Relaxed point defects in SrBi2O4 (C2/m)

Each is one defect in a periodic cell, named by the atoms that it adds and removes. Nearby atoms may have rearranged, and its site needn't be the most stable one. Unless it was free, the lattice is the bulk crystal's, which may come from another functional.

V in place of one Bi atom (Bi15O32Sr8V), loosely relaxed in HSE06:
56
Lattice="0.4813 -8.6559 -5.9718 -0.4813 -8.6559 5.9718 -9.1273 -2.164 -6.1495" pbc="T T T"
Sr -3.988 -8.525 -7.509
Bi -7.052 -15.145 -7.274
Bi -7.018 -10.853 -7.274
O -5.006 -10.785 -7.012
Bi -7.189 -6.383 -6.999
O -5.167 -6.399 -6.841
O -7.104 -12.999 -6.597
O -7.306 -8.624 -6.558
O -1.42 -10.803 -5.521
O -7.347 -15.158 -5.133
O -3.492 -13.005 -5.128
O -7.336 -10.854 -5.144
O -3.523 -8.613 -5.072
O -7.441 -6.588 -4.87
O -7.383 -2.092 -4.949
Bi -1.523 -8.672 -4.847
Sr -4.642 -15.178 -4.535
Bi -7.73 -13.002 -4.508
Sr -4.678 -10.838 -4.513
Bi -7.75 -4.317 -4.495
Bi -7.736 -17.25 -4.433
Bi -7.767 -8.75 -4.449
Sr -4.7 -6.46 -4.415
O -5.869 -17.268 -3.603
O -5.942 -12.993 -3.518
O -5.949 -8.759 -3.524
O -5.909 -4.31 -3.533
O -3.062 -10.829 -2.573
O -3.164 -15.173 -2.495
O -3.071 -6.452 -2.529
O -2.905 -2.175 -2.525
Bi -1.307 -15.246 -1.66
Bi -1.211 -10.842 -1.711
Sr -4.345 -12.987 -1.61
Sr -4.326 -8.707 -1.64
Bi -1.245 -6.411 -1.644
Sr -4.388 -4.381 -1.588
V -1.631 -2.146 -1.414
O -1.534 -13.041 -1.101
Bi -7.598 -10.837 -1.102
O -1.478 -8.612 -1.108
O -1.737 -17.506 -1.025
O -5.534 -6.567 -1.032
O -1.644 -4.096 -1.026
O -5.585 -10.845 -0.906
O -7.866 -8.693 -0.603
O -1.759 -15.213 0.399
O -1.716 -10.826 0.365
O -1.759 -6.417 0.401
O -3.891 -12.958 0.848
O -3.868 -8.692 0.802
Bi -1.886 -12.981 1.045
Bi -1.866 -8.681 1.023
Bi -1.976 -4.289 1.106
Sr -5.14 -10.805 1.511
O -0.668 -10.753 3.785

V in place of one Bi atom (Bi15O32Sr8V, charge -1, atomic moments summing to 0.9 μB), loosely relaxed in HSE06:
56
Lattice="0.4813 -8.6559 -5.9718 -0.4813 -8.6559 5.9718 -9.1273 -2.164 -6.1495" pbc="T T T"
Sr -3.92 -8.595 -7.549
Bi -7.06 -15.124 -7.255
Bi -7.068 -10.849 -7.237
O -5.066 -10.789 -6.98
Bi -7.194 -6.379 -6.989
O -5.167 -6.429 -6.853
O -7.199 -12.994 -6.592
O -7.371 -8.631 -6.533
O -1.34 -10.806 -5.543
O -7.361 -15.155 -5.116
O -3.473 -12.989 -5.14
O -7.386 -10.858 -5.107
O -3.487 -8.636 -5.104
Bi -1.476 -8.682 -4.907
O -7.42 -6.601 -4.85
O -7.405 -2.092 -4.939
Sr -4.654 -15.15 -4.531
Bi -7.783 -13.002 -4.467
Sr -4.688 -10.839 -4.513
Bi -7.709 -4.327 -4.523
Bi -7.738 -17.248 -4.427
Bi -7.778 -8.747 -4.421
Sr -4.685 -6.488 -4.431
O -5.869 -17.27 -3.606
O -5.969 -12.988 -3.505
O -5.934 -8.764 -3.538
O -5.885 -4.313 -3.541
O -3.116 -10.828 -2.552
O -3.176 -15.154 -2.503
O -3.104 -6.482 -2.52
O -2.994 -2.158 -2.497
Bi -1.307 -15.238 -1.682
Bi -1.256 -10.834 -1.71
Bi -1.256 -6.403 -1.666
Sr -4.35 -12.993 -1.6
Sr -4.337 -8.694 -1.624
Sr -4.334 -4.323 -1.619
V -1.542 -2.137 -1.468
O -1.704 -17.405 -1.082
O -1.562 -13.014 -1.095
Bi -7.611 -10.847 -1.091
O -1.518 -8.636 -1.097
O -1.647 -4.211 -1.085
O -5.546 -6.532 -1.02
O -5.595 -10.851 -0.889
O -7.859 -8.691 -0.594
O -1.717 -15.18 0.395
O -1.735 -10.824 0.374
O -1.724 -6.452 0.4
O -3.893 -12.985 0.846
O -3.882 -8.66 0.807
Bi -1.886 -12.976 1.049
Bi -1.876 -8.676 1.037
Bi -1.941 -4.282 1.048
Sr -5.103 -10.806 1.533
O -0.472 -10.767 3.839

V in place of one Bi atom (Bi15O32Sr8V, charge -2), loosely relaxed in HSE06:
56
Lattice="0.4813 -8.6559 -5.9718 -0.4813 -8.6559 5.9718 -9.1273 -2.164 -6.1495" pbc="T T T"
Sr -4.017 -8.518 -7.466
Bi -7.051 -10.834 -7.17
Bi -7.236 -15.16 -7.087
Bi -7.271 -6.478 -7.119
O -5.038 -10.85 -6.968
O -5.243 -6.463 -6.908
O -7.339 -12.996 -6.49
O -7.159 -8.693 -6.48
O -7.201 -4.327 -6.395
O -1.874 -10.7 -6.246
O -7.377 -10.842 -5.05
O -3.422 -8.486 -5.101
Bi -1.337 -8.452 -5.081
O -7.556 -15.137 -4.96
O -3.346 -13.185 -5.046
O -7.554 -6.526 -4.972
O -7.544 -2.172 -4.936
O -1.178 -6.314 -4.669
Sr -4.461 -10.8 -4.554
Sr -4.749 -6.458 -4.486
Sr -4.774 -15.17 -4.399
Bi -7.833 -12.944 -4.386
Bi -7.74 -8.724 -4.432
Bi -7.892 -4.351 -4.39
Bi -7.863 -17.293 -4.33
O -5.952 -12.968 -3.597
O -5.9 -8.681 -3.562
O -5.97 -17.332 -3.509
O -6.109 -4.345 -3.401
O -3.051 -2.793 -2.819
O -3.308 -6.426 -2.463
O -3.358 -15.144 -2.367
O -3.274 -10.878 -2.435
Bi -1.325 -6.815 -2.226
O -0.47 -3.232 -1.987
Bi -1.378 -14.937 -1.887
V -1.762 -2.155 -1.867
Bi -1.387 -10.765 -1.692
Sr -4.533 -12.956 -1.567
Sr -4.46 -8.664 -1.539
Sr -4.477 -4.462 -1.478
O -1.848 -8.653 -1.171
Bi -7.74 -10.827 -1.1
O -1.701 -12.97 -0.961
O -5.733 -10.742 -0.876
O -5.72 -6.559 -0.862
O -7.943 -8.659 -0.455
O -1.436 -6.273 0.056
O -1.674 -10.655 0.435
O -4.094 -12.972 0.795
O -3.942 -8.624 0.94
Bi -1.915 -8.544 1.05
Bi -2.104 -12.821 1.239
Bi -1.788 -4.6 1.248
Sr -5.306 -10.834 1.533
O -1.895 -9.242 3.493

Mo in place of one Bi atom (Bi15MoO32Sr8, charge +3), loosely relaxed in r2SCAN+rVV10:
56
Lattice="0.4813 -8.6559 -5.9718 -0.4813 -8.6559 5.9718 -9.1273 -2.164 -6.1495" pbc="T T T"
Sr -3.868 -8.611 -7.572
Bi -6.927 -6.513 -7.545
Bi -7.053 -15.176 -7.2
Bi -6.917 -10.844 -7.23
O -4.956 -6.432 -7.105
O -4.905 -10.802 -6.934
O -1.151 -8.935 -6.897
O -6.993 -8.571 -6.651
O -6.923 -13.014 -6.457
O -1.42 -10.819 -5.365
O -7.367 -6.095 -5.449
O -7.377 -2.59 -5.409
O -7.599 -15.272 -5.074
O -7.402 -10.728 -5.082
O -3.572 -8.604 -5.095
O -3.709 -12.975 -4.844
Bi -7.775 -8.559 -4.664
Bi -1.599 -8.638 -4.7
Bi -7.828 -17.43 -4.572
Sr -4.692 -6.397 -4.579
Bi -7.938 -12.981 -4.532
Sr -4.757 -15.261 -4.407
Sr -4.732 -10.7 -4.44
Bi -7.824 -4.359 -4.294
O -6.06 -17.413 -3.526
O -6.088 -8.526 -3.508
O -5.983 -4.334 -3.42
O -6.414 -13.111 -3.141
O -2.928 -10.759 -2.671
O -2.944 -15.214 -2.637
O -3.104 -6.428 -2.592
O -2.72 -2.123 -2.613
Sr -4.227 -12.968 -1.752
Bi -1.193 -15.177 -1.583
Bi -1.189 -10.75 -1.589
Sr -4.326 -8.617 -1.613
Bi -1.341 -6.404 -1.568
Bi -7.458 -10.784 -1.515
Sr -4.49 -4.458 -1.419
Mo -1.532 -2.182 -1.305
O -1.501 -13.018 -1.062
O -5.473 -10.848 -1.144
O -1.581 -8.556 -1.015
O -5.551 -6.603 -0.857
O -1.825 -4.06 -0.904
O -7.656 -8.785 -0.636
O -1.837 -15.224 0.439
O -1.886 -10.791 0.424
O -2.059 -6.384 0.433
O -3.975 -12.959 0.738
O -4.025 -8.71 0.895
Bi -1.977 -12.967 1.089
Bi -2.02 -8.615 1.149
Bi -2.174 -4.342 1.331
Sr -5.176 -10.881 1.371
O -0.37 -10.919 4.106

Mo in place of one Bi atom (Bi15MoO32Sr8, charge +1, atomic moments summing to 1.6 μB), loosely relaxed in r2SCAN+rVV10:
56
Lattice="0.4813 -8.6559 -5.9718 -0.4813 -8.6559 5.9718 -9.1273 -2.164 -6.1495" pbc="T T T"
Sr -3.908 -8.547 -7.564
Bi -7.025 -15.089 -7.302
Bi -6.944 -10.898 -7.329
Bi -7.11 -6.599 -7.28
O -4.922 -10.818 -7.065
O -5.119 -6.392 -6.924
O -7.05 -12.986 -6.558
O -7.146 -8.67 -6.635
O -1.423 -10.817 -5.454
O -7.312 -10.806 -5.162
O -7.515 -6.497 -5.168
O -7.429 -15.152 -5.134
O -3.516 -13.014 -5.113
O -3.556 -8.611 -5.108
O -7.443 -2.155 -5.135
Bi -1.555 -8.616 -4.787
Bi -7.814 -17.275 -4.509
Sr -4.725 -15.149 -4.504
Bi -7.773 -12.966 -4.493
Sr -4.68 -10.842 -4.534
Bi -7.79 -8.708 -4.548
Sr -4.754 -6.468 -4.461
Bi -7.838 -4.321 -4.496
O -6.003 -17.287 -3.525
O -5.995 -12.98 -3.474
O -6.027 -8.653 -3.492
O -6.047 -4.346 -3.446
O -3.106 -15.165 -2.556
O -3.056 -10.81 -2.599
O -3.052 -6.488 -2.595
O -2.781 -2.178 -2.564
O -9.32 -12.968 -1.882
Bi -1.274 -15.177 -1.635
Sr -4.309 -12.967 -1.614
Bi -1.235 -10.827 -1.643
Sr -4.328 -8.687 -1.617
Bi -1.248 -6.479 -1.63
Sr -4.327 -4.41 -1.6
Bi -7.557 -10.695 -1.289
Mo -1.443 -2.154 -1.346
O -1.626 -17.457 -1.012
O -1.6 -13.019 -1.031
O -1.575 -8.636 -1.03
O -5.505 -6.538 -1.006
O -1.585 -4.184 -1.012
O -5.563 -10.856 -0.931
O -7.76 -8.637 -0.647
O -1.808 -15.194 0.432
O -1.831 -10.826 0.436
O -1.824 -6.455 0.428
O -3.996 -12.963 0.903
O -3.985 -8.687 0.878
Bi -1.979 -12.971 1.133
Bi -1.973 -8.68 1.124
Bi -1.994 -4.365 1.169
Sr -5.2 -10.813 1.524

Mo in place of one Bi atom (Bi15MoO32Sr8, charge -1), loosely relaxed in r2SCAN+rVV10:
56
Lattice="0.4813 -8.6559 -5.9718 -0.4813 -8.6559 5.9718 -9.1273 -2.164 -6.1495" pbc="T T T"
O -7.72 -11.909 -7.936
Sr -3.797 -8.639 -7.758
O -7.611 -9.044 -7.533
Bi -7.179 -6.354 -7.447
O -5.144 -6.518 -7.222
O -5.227 -10.747 -6.978
Mo -7.012 -10.614 -6.97
Bi -7.315 -15.096 -6.947
O -7.216 -4.403 -6.506
O -1.263 -10.857 -5.486
O -7.448 -10.756 -5.267
O -3.536 -8.722 -5.298
O -7.421 -6.67 -5.207
O -3.562 -12.946 -5.138
O -7.493 -2.309 -5.028
Bi -1.548 -8.703 -4.878
Sr -4.705 -6.561 -4.655
O -7.414 -15.296 -4.482
Sr -4.791 -15.133 -4.397
Sr -4.752 -10.775 -4.417
Bi -7.753 -4.465 -4.362
Bi -7.83 -17.471 -4.295
Bi -7.869 -13.16 -4.282
Bi -7.844 -8.142 -3.709
O -5.901 -17.541 -3.622
O -5.92 -12.848 -3.557
O -5.848 -4.468 -3.627
O -5.843 -8.638 -3.514
O -3.052 -15.123 -2.596
O -3.151 -10.78 -2.561
O -3.234 -6.528 -2.578
O -3.179 -2.228 -2.526
Sr -4.364 -12.95 -1.658
Bi -1.355 -6.516 -1.699
Bi -1.245 -15.157 -1.608
Bi -1.298 -10.79 -1.64
Sr -4.396 -4.444 -1.636
Bi -1.31 -2.222 -1.641
Sr -4.439 -8.601 -1.501
Bi -7.648 -10.915 -1.202
O -1.609 -17.336 -1.042
O -1.611 -12.995 -1.033
O -5.628 -10.808 -0.975
O -1.697 -8.655 -1.044
O -1.707 -4.358 -1.046
O -5.732 -6.437 -0.847
O -7.961 -8.651 -0.502
O -1.911 -10.817 0.432
O -1.916 -6.503 0.382
O -1.87 -15.169 0.451
O -3.99 -13.037 0.778
O -3.982 -8.64 0.969
Bi -1.995 -12.987 1.097
Bi -1.958 -8.63 1.122
Bi -2.038 -4.373 1.116
Sr -5.19 -10.905 1.451

Mo in place of one Bi atom (Bi15MoO32Sr8, atomic moments summing to 0.9 μB), loosely relaxed in r2SCAN+rVV10:
56
Lattice="0.4813 -8.6559 -5.9718 -0.4813 -8.6559 5.9718 -9.1273 -2.164 -6.1495" pbc="T T T"
Sr -3.966 -8.514 -7.55
Bi -7.048 -15.133 -7.317
Bi -6.995 -10.858 -7.327
Bi -7.163 -6.405 -7.061
O -4.974 -10.785 -7.048
O -5.126 -6.397 -6.855
O -7.082 -12.993 -6.63
O -7.282 -8.629 -6.593
O -1.337 -10.805 -5.49
O -7.373 -15.141 -5.159
O -7.305 -10.842 -5.171
O -3.494 -13 -5.142
O -3.515 -8.625 -5.106
O -7.433 -2.08 -4.955
O -7.461 -6.588 -4.915
Bi -1.513 -8.624 -4.809
Bi -7.794 -17.233 -4.451
Sr -4.702 -15.149 -4.529
Bi -7.753 -12.983 -4.52
Sr -4.69 -10.841 -4.53
Bi -7.771 -8.756 -4.469
Bi -7.805 -4.324 -4.515
Sr -4.739 -6.483 -4.411
O -5.928 -17.248 -3.575
O -5.963 -12.991 -3.495
O -5.941 -8.741 -3.527
O -5.968 -4.321 -3.506
O -3.053 -10.83 -2.593
O -3.055 -6.491 -2.567
O -3.134 -15.144 -2.544
O -2.975 -2.177 -2.512
Bi -1.273 -15.183 -1.67
Bi -1.208 -10.834 -1.675
Sr -4.329 -12.973 -1.591
Sr -4.33 -8.723 -1.618
Bi -1.226 -6.458 -1.65
Sr -4.377 -4.395 -1.615
Mo -1.524 -2.14 -1.433
O -1.656 -17.454 -1.061
O -1.561 -13.023 -1.051
Bi -7.602 -10.847 -1.125
O -1.527 -8.634 -1.054
O -1.607 -4.174 -1.052
O -5.518 -6.568 -1.043
O -5.571 -10.854 -0.892
O -7.869 -8.676 -0.627
O -1.763 -15.202 0.41
O -1.771 -10.829 0.42
O -1.769 -6.442 0.421
O -3.946 -12.965 0.903
O -3.93 -8.686 0.858
Bi -1.932 -12.977 1.109
Bi -1.919 -8.679 1.092
Bi -1.972 -4.341 1.138
Sr -5.207 -10.806 1.55
O -0.403 -10.788 3.867

Mo in place of one Bi atom (Bi15MoO32Sr8, charge +2, atomic moments summing to 0.9 μB), loosely relaxed in r2SCAN+rVV10:
56
Lattice="0.4813 -8.6559 -5.9718 -0.4813 -8.6559 5.9718 -9.1273 -2.164 -6.1495" pbc="T T T"
Sr -3.838 -8.634 -7.595
Bi -6.963 -6.496 -7.533
Bi -7.075 -15.161 -7.182
Bi -6.967 -10.836 -7.204
O -4.982 -6.441 -7.109
O -4.958 -10.795 -6.921
O -7.073 -8.57 -6.644
O -7.001 -13.007 -6.449
O -1.412 -10.819 -5.417
O -7.366 -6.103 -5.425
O -7.401 -2.58 -5.375
O -7.605 -15.269 -5.054
O -3.525 -8.599 -5.126
O -7.423 -10.725 -5.049
O -3.67 -12.978 -4.882
Bi -1.526 -8.624 -4.785
Bi -7.833 -17.437 -4.561
Bi -7.777 -8.548 -4.634
Sr -4.686 -6.418 -4.589
Bi -7.957 -12.98 -4.492
Sr -4.704 -10.696 -4.451
Sr -4.757 -15.241 -4.403
Bi -7.845 -4.365 -4.282
O -6.048 -17.43 -3.545
O -6.045 -8.506 -3.543
O -5.994 -4.335 -3.423
O -6.385 -13.122 -3.162
O -2.978 -15.209 -2.631
O -2.996 -10.756 -2.63
O -3.151 -6.44 -2.581
O -2.818 -2.133 -2.518
O -9.338 -13.073 -1.894
Sr -4.22 -12.975 -1.747
Bi -1.194 -15.204 -1.626
Bi -1.222 -10.751 -1.61
Sr -4.339 -8.615 -1.605
Bi -1.352 -6.39 -1.611
Bi -7.501 -10.812 -1.488
Sr -4.453 -4.423 -1.45
Mo -1.463 -2.187 -1.321
O -1.518 -13.001 -1.063
O -5.511 -10.868 -1.113
O -1.572 -17.474 -0.995
O -1.602 -8.577 -1.012
O -1.764 -4.175 -0.958
O -5.568 -6.576 -0.85
O -7.69 -8.785 -0.635
O -1.781 -15.19 0.427
O -1.876 -10.793 0.427
O -1.999 -6.421 0.432
O -3.973 -12.97 0.743
O -4.027 -8.7 0.895
Bi -1.968 -12.966 1.078
Bi -2.016 -8.619 1.141
Bi -2.116 -4.358 1.255
Sr -5.155 -10.881 1.401

Mo in place of one Bi atom (Bi15MoO32Sr8, charge +3), loosely relaxed in HSE06:
56
Lattice="0.4813 -8.6559 -5.9718 -0.4813 -8.6559 5.9718 -9.1273 -2.164 -6.1495" pbc="T T T"
Sr -3.886 -8.608 -7.563
Bi -6.95 -6.527 -7.485
Bi -7.076 -15.176 -7.166
Bi -6.935 -10.843 -7.201
O -4.988 -6.445 -7.074
O -4.937 -10.802 -6.925
O -1.158 -8.939 -6.906
O -7.055 -8.562 -6.645
O -6.99 -13.011 -6.475
O -1.384 -10.82 -5.368
O -7.382 -6.081 -5.418
O -7.398 -2.609 -5.375
O -7.598 -15.27 -5.062
O -7.394 -10.724 -5.077
O -3.528 -8.603 -5.112
O -3.67 -12.979 -4.874
Bi -1.559 -8.625 -4.745
Bi -7.748 -8.579 -4.635
Sr -4.659 -6.397 -4.57
Bi -7.814 -17.406 -4.541
Bi -7.901 -12.98 -4.511
Sr -4.73 -15.263 -4.411
Sr -4.703 -10.701 -4.449
Bi -7.8 -4.362 -4.244
O -6.033 -17.416 -3.555
O -6.046 -8.516 -3.545
O -5.946 -4.333 -3.436
O -6.347 -13.108 -3.197
O -2.986 -15.218 -2.602
O -2.995 -10.755 -2.628
O -3.137 -6.429 -2.552
O -2.735 -2.127 -2.591
Sr -4.255 -12.965 -1.742
Bi -1.219 -15.169 -1.612
Bi -1.227 -10.749 -1.637
Sr -4.345 -8.613 -1.609
Bi -1.357 -6.407 -1.588
Bi -7.491 -10.78 -1.456
Sr -4.512 -4.463 -1.42
Mo -1.552 -2.185 -1.303
O -1.502 -13.018 -1.097
O -5.517 -10.834 -1.108
O -1.573 -8.555 -1.047
O -1.849 -4.062 -0.903
O -5.585 -6.599 -0.843
O -7.714 -8.794 -0.617
O -1.789 -15.216 0.417
O -1.833 -10.791 0.389
O -2.001 -6.394 0.424
O -3.945 -12.954 0.726
O -3.986 -8.712 0.872
Bi -1.951 -12.955 1.038
Bi -1.989 -8.632 1.1
Bi -2.145 -4.354 1.29
Sr -5.153 -10.877 1.372
O -0.413 -10.93 4.094

Mo in place of one Bi atom (Bi15MoO32Sr8, charge +2, atomic moments summing to 0.9 μB), loosely relaxed in HSE06:
56
Lattice="0.4813 -8.6559 -5.9718 -0.4813 -8.6559 5.9718 -9.1273 -2.164 -6.1495" pbc="T T T"
Sr -3.818 -8.635 -7.59
Bi -6.984 -6.563 -7.438
Bi -7.081 -15.138 -7.171
Bi -6.985 -10.843 -7.201
O -5.02 -6.471 -7.036
O -4.993 -10.801 -6.926
O -7.187 -8.56 -6.618
O -7.146 -12.994 -6.512
O -1.36 -10.822 -5.408
O -7.402 -6.093 -5.384
O -7.488 -2.588 -5.333
O -7.596 -15.245 -5.065
O -7.422 -10.729 -5.072
O -3.489 -8.613 -5.13
O -3.582 -12.991 -4.961
Bi -1.497 -8.618 -4.832
Bi -7.77 -8.616 -4.572
Sr -4.652 -6.434 -4.555
Bi -7.828 -17.364 -4.521
Bi -7.889 -12.977 -4.469
Sr -4.667 -10.736 -4.471
Sr -4.725 -15.201 -4.417
Bi -7.825 -4.368 -4.23
O -6.014 -8.543 -3.568
O -6.042 -17.39 -3.548
O -6.189 -13.088 -3.354
O -5.969 -4.322 -3.431
O -3.037 -15.204 -2.588
O -3.099 -10.765 -2.556
O -3.162 -6.461 -2.537
O -2.858 -2.135 -2.505
O -9.407 -13.063 -1.953
Bi -1.24 -15.193 -1.651
Sr -4.263 -12.971 -1.7
Bi -1.281 -10.765 -1.658
Sr -4.358 -8.626 -1.592
Bi -1.342 -6.416 -1.639
Sr -4.407 -4.409 -1.493
Bi -7.536 -10.776 -1.396
Mo -1.481 -2.182 -1.328
O -1.551 -13.003 -1.094
O -1.618 -17.472 -1.016
O -5.572 -10.86 -1.005
O -1.601 -8.591 -1.048
O -1.772 -4.18 -0.988
O -5.592 -6.54 -0.857
O -7.748 -8.783 -0.601
O -1.751 -15.183 0.404
O -1.795 -10.799 0.401
O -1.865 -6.437 0.419
O -3.944 -12.961 0.776
O -3.98 -8.692 0.877
Bi -1.94 -12.957 1.04
Bi -1.976 -8.644 1.095
Bi -2.05 -4.365 1.191
Sr -5.129 -10.865 1.443

Mo in place of one Bi atom (Bi15MoO32Sr8, charge +1, atomic moments summing to 1.6 μB), loosely relaxed in HSE06:
56
Lattice="0.4813 -8.6559 -5.9718 -0.4813 -8.6559 5.9718 -9.1273 -2.164 -6.1495" pbc="T T T"
Sr -3.927 -8.554 -7.559
Bi -7.052 -15.094 -7.254
Bi -6.966 -10.895 -7.291
Bi -7.141 -6.607 -7.215
O -4.956 -10.819 -7.049
O -5.161 -6.405 -6.906
O -7.087 -12.985 -6.55
O -7.185 -8.669 -6.609
O -1.404 -10.814 -5.449
O -7.433 -15.152 -5.113
O -3.484 -13.017 -5.131
O -7.315 -10.809 -5.149
O -3.52 -8.606 -5.128
O -7.514 -6.505 -5.114
O -7.459 -2.154 -5.082
Bi -1.529 -8.604 -4.828
Bi -7.785 -17.267 -4.474
Sr -4.691 -15.155 -4.509
Bi -7.749 -12.965 -4.483
Sr -4.652 -10.837 -4.537
Bi -7.76 -8.718 -4.515
Sr -4.721 -6.468 -4.468
Bi -7.802 -4.325 -4.455
O -5.964 -17.286 -3.554
O -5.958 -12.984 -3.521
O -5.987 -8.664 -3.521
O -6 -4.339 -3.479
O -3.111 -10.809 -2.56
O -3.091 -6.482 -2.562
O -3.145 -15.171 -2.52
O -2.801 -2.172 -2.547
O -9.348 -12.969 -1.901
Bi -1.306 -15.183 -1.657
Bi -1.27 -10.828 -1.688
Bi -1.276 -6.47 -1.655
Sr -4.351 -12.968 -1.615
Sr -4.349 -8.68 -1.611
Sr -4.349 -4.409 -1.594
Mo -1.455 -2.154 -1.344
Bi -7.591 -10.694 -1.22
O -1.603 -13.016 -1.073
O -1.565 -8.633 -1.074
O -1.638 -17.452 -1.018
O -5.543 -6.536 -0.989
O -1.603 -4.184 -1.022
O -5.607 -10.845 -0.908
O -7.795 -8.646 -0.614
O -1.772 -15.182 0.408
O -1.779 -10.824 0.39
O -1.783 -6.46 0.402
O -3.961 -12.96 0.87
O -3.937 -8.688 0.852
Bi -1.952 -12.963 1.073
Bi -1.934 -8.686 1.065
Bi -1.973 -4.373 1.129
Sr -5.163 -10.811 1.515

Mo in place of one Bi atom (Bi15MoO32Sr8, atomic moments summing to 0.9 μB), loosely relaxed in HSE06:
56
Lattice="0.4813 -8.6559 -5.9718 -0.4813 -8.6559 5.9718 -9.1273 -2.164 -6.1495" pbc="T T T"
Sr -3.986 -8.522 -7.544
Bi -7.067 -15.138 -7.275
Bi -7.021 -10.85 -7.285
O -5.014 -10.782 -7.032
Bi -7.191 -6.414 -7.002
O -5.17 -6.407 -6.843
O -7.111 -12.992 -6.616
O -7.317 -8.628 -6.561
O -1.311 -10.806 -5.476
O -3.467 -12.998 -5.159
O -7.313 -10.845 -5.152
O -7.369 -15.141 -5.139
O -3.485 -8.621 -5.123
Bi -1.494 -8.616 -4.85
O -7.462 -6.593 -4.876
O -7.433 -2.078 -4.91
Sr -4.666 -15.157 -4.536
Bi -7.722 -12.984 -4.518
Sr -4.668 -10.834 -4.533
Bi -7.766 -4.326 -4.475
Bi -7.761 -17.228 -4.429
Bi -7.75 -8.76 -4.446
Sr -4.709 -6.479 -4.421
O -5.894 -17.247 -3.601
O -5.916 -8.742 -3.556
O -5.923 -12.994 -3.545
O -5.913 -4.319 -3.541
O -3.103 -10.829 -2.554
O -3.17 -15.148 -2.51
O -3.093 -6.489 -2.535
O -2.99 -2.173 -2.491
Bi -1.307 -15.195 -1.687
Bi -1.243 -10.834 -1.714
Bi -1.258 -6.45 -1.668
Sr -4.37 -12.975 -1.596
Sr -4.358 -8.717 -1.616
Sr -4.401 -4.39 -1.612
Mo -1.532 -2.144 -1.417
O -1.682 -17.45 -1.061
O -1.562 -13.022 -1.096
Bi -7.629 -10.845 -1.062
O -1.522 -8.632 -1.095
O -1.634 -4.177 -1.057
O -5.551 -6.566 -1.03
O -5.614 -10.847 -0.875
O -7.886 -8.686 -0.593
O -1.74 -15.192 0.385
O -1.721 -10.827 0.377
O -1.743 -6.447 0.396
O -3.887 -8.685 0.828
O -3.904 -12.962 0.863
Bi -1.902 -12.97 1.049
Bi -1.885 -8.684 1.037
Bi -1.956 -4.349 1.103
Sr -5.166 -10.806 1.543
O -0.423 -10.79 3.87

Mo in place of one Bi atom (Bi15MoO32Sr8, charge -1), loosely relaxed in HSE06:
56
Lattice="0.4813 -8.6559 -5.9718 -0.4813 -8.6559 5.9718 -9.1273 -2.164 -6.1495" pbc="T T T"
Sr -3.944 -8.543 -7.524
Bi -7.036 -10.844 -7.262
Bi -7.092 -15.127 -7.248
O -5.033 -10.771 -7.004
Bi -7.203 -6.423 -6.999
O -5.176 -6.41 -6.842
O -7.154 -12.982 -6.609
O -7.325 -8.623 -6.548
O -1.225 -10.765 -5.596
O -7.409 -15.125 -5.119
O -3.425 -12.986 -5.146
O -7.321 -10.833 -5.131
O -3.442 -8.607 -5.097
O -7.461 -6.59 -4.869
O -7.435 -2.065 -4.868
Bi -1.425 -8.597 -4.834
Sr -4.668 -15.137 -4.519
Bi -7.75 -12.97 -4.482
Sr -4.654 -10.828 -4.523
Bi -7.755 -4.322 -4.485
Bi -7.765 -17.221 -4.4
Bi -7.755 -8.755 -4.427
Sr -4.708 -6.489 -4.42
O -5.893 -17.229 -3.572
O -5.911 -8.737 -3.552
O -5.924 -12.992 -3.545
O -5.902 -4.316 -3.538
O -3.206 -15.162 -2.492
O -3.157 -10.834 -2.517
O -3.184 -6.491 -2.481
O -3.073 -2.196 -2.485
Bi -1.306 -15.208 -1.744
Bi -1.277 -10.834 -1.719
Bi -1.288 -6.49 -1.738
Sr -4.364 -12.982 -1.59
Sr -4.373 -8.709 -1.592
Sr -4.369 -4.372 -1.601
Mo -1.529 -2.078 -1.528
O -1.628 -17.44 -1.164
O -1.639 -4.207 -1.153
O -1.573 -13.033 -1.107
O -1.566 -8.653 -1.097
Bi -7.665 -10.863 -1.026
O -5.579 -6.554 -0.998
O -5.641 -10.866 -0.863
O -7.875 -8.685 -0.565
O -1.678 -15.208 0.362
O -1.721 -10.847 0.384
O -1.705 -6.462 0.401
O -3.894 -12.987 0.862
O -3.885 -8.676 0.853
Bi -1.883 -12.988 1.04
Bi -1.871 -8.674 1.049
Bi -1.886 -4.334 0.988
Sr -5.168 -10.81 1.554
O -0.352 -10.852 3.865

Mn in place of one Bi atom (Bi15MnO32Sr8, charge +2, atomic moments summing to 1.9 μB), loosely relaxed in r2SCAN+rVV10:
56
Lattice="0.4813 -8.6559 -5.9718 -0.4813 -8.6559 5.9718 -9.1273 -2.164 -6.1495" pbc="T T T"
Sr -3.879 -8.603 -7.64
Bi -6.949 -6.259 -7.574
O -5.222 -10.809 -6.895
O -5.067 -6.532 -6.929
O -7.582 -12.334 -6.706
O -7.609 -9.317 -6.722
O -7.179 -4.334 -6.626
Mn -6.824 -10.816 -6.501
O -1.493 -10.818 -5.533
O -7.673 -15.016 -5.374
O -7.691 -6.615 -5.385
O -7.45 -2.164 -5.166
O -3.619 -13 -5.101
O -3.607 -8.644 -5.108
Bi -1.572 -8.633 -4.857
O -6.923 -10.812 -4.752
Bi -7.82 -17.298 -4.557
Bi -7.965 -13.077 -4.565
Bi -7.963 -8.552 -4.573
Bi -7.827 -4.352 -4.568
Sr -4.728 -15.203 -4.525
Sr -4.704 -6.435 -4.521
Sr -4.43 -10.815 -4.418
O -6.024 -17.197 -3.593
O -6.027 -4.445 -3.611
O -6.375 -8.139 -3.256
O -6.373 -13.507 -3.236
O -3.102 -15.15 -2.621
O -3.091 -6.506 -2.606
O -3.015 -10.813 -2.527
O -3.291 -2.156 -2.517
Bi -1.295 -15.152 -1.658
Bi -1.26 -6.488 -1.656
Sr -4.369 -4.385 -1.671
Sr -4.306 -13.008 -1.632
Bi -1.164 -10.814 -1.625
Sr -4.305 -8.628 -1.634
Bi -7.438 -6.721 -1.584
Bi -1.429 -2.179 -1.646
Bi -7.559 -10.821 -1.364
O -5.547 -10.823 -1.174
O -1.642 -12.989 -1.053
O -1.712 -17.314 -1.039
O -1.647 -8.657 -1.05
O -5.548 -6.454 -0.964
O -1.778 -4.335 -1.039
O -7.629 -8.649 -0.638
O -1.861 -15.152 0.414
O -1.77 -6.489 0.445
O -1.587 -10.827 0.49
O -3.997 -12.922 0.81
O -3.995 -8.707 0.814
Bi -1.984 -13.001 1.096
Bi -1.985 -8.652 1.093
Bi -2.058 -4.342 1.116
Sr -5.246 -10.823 1.399
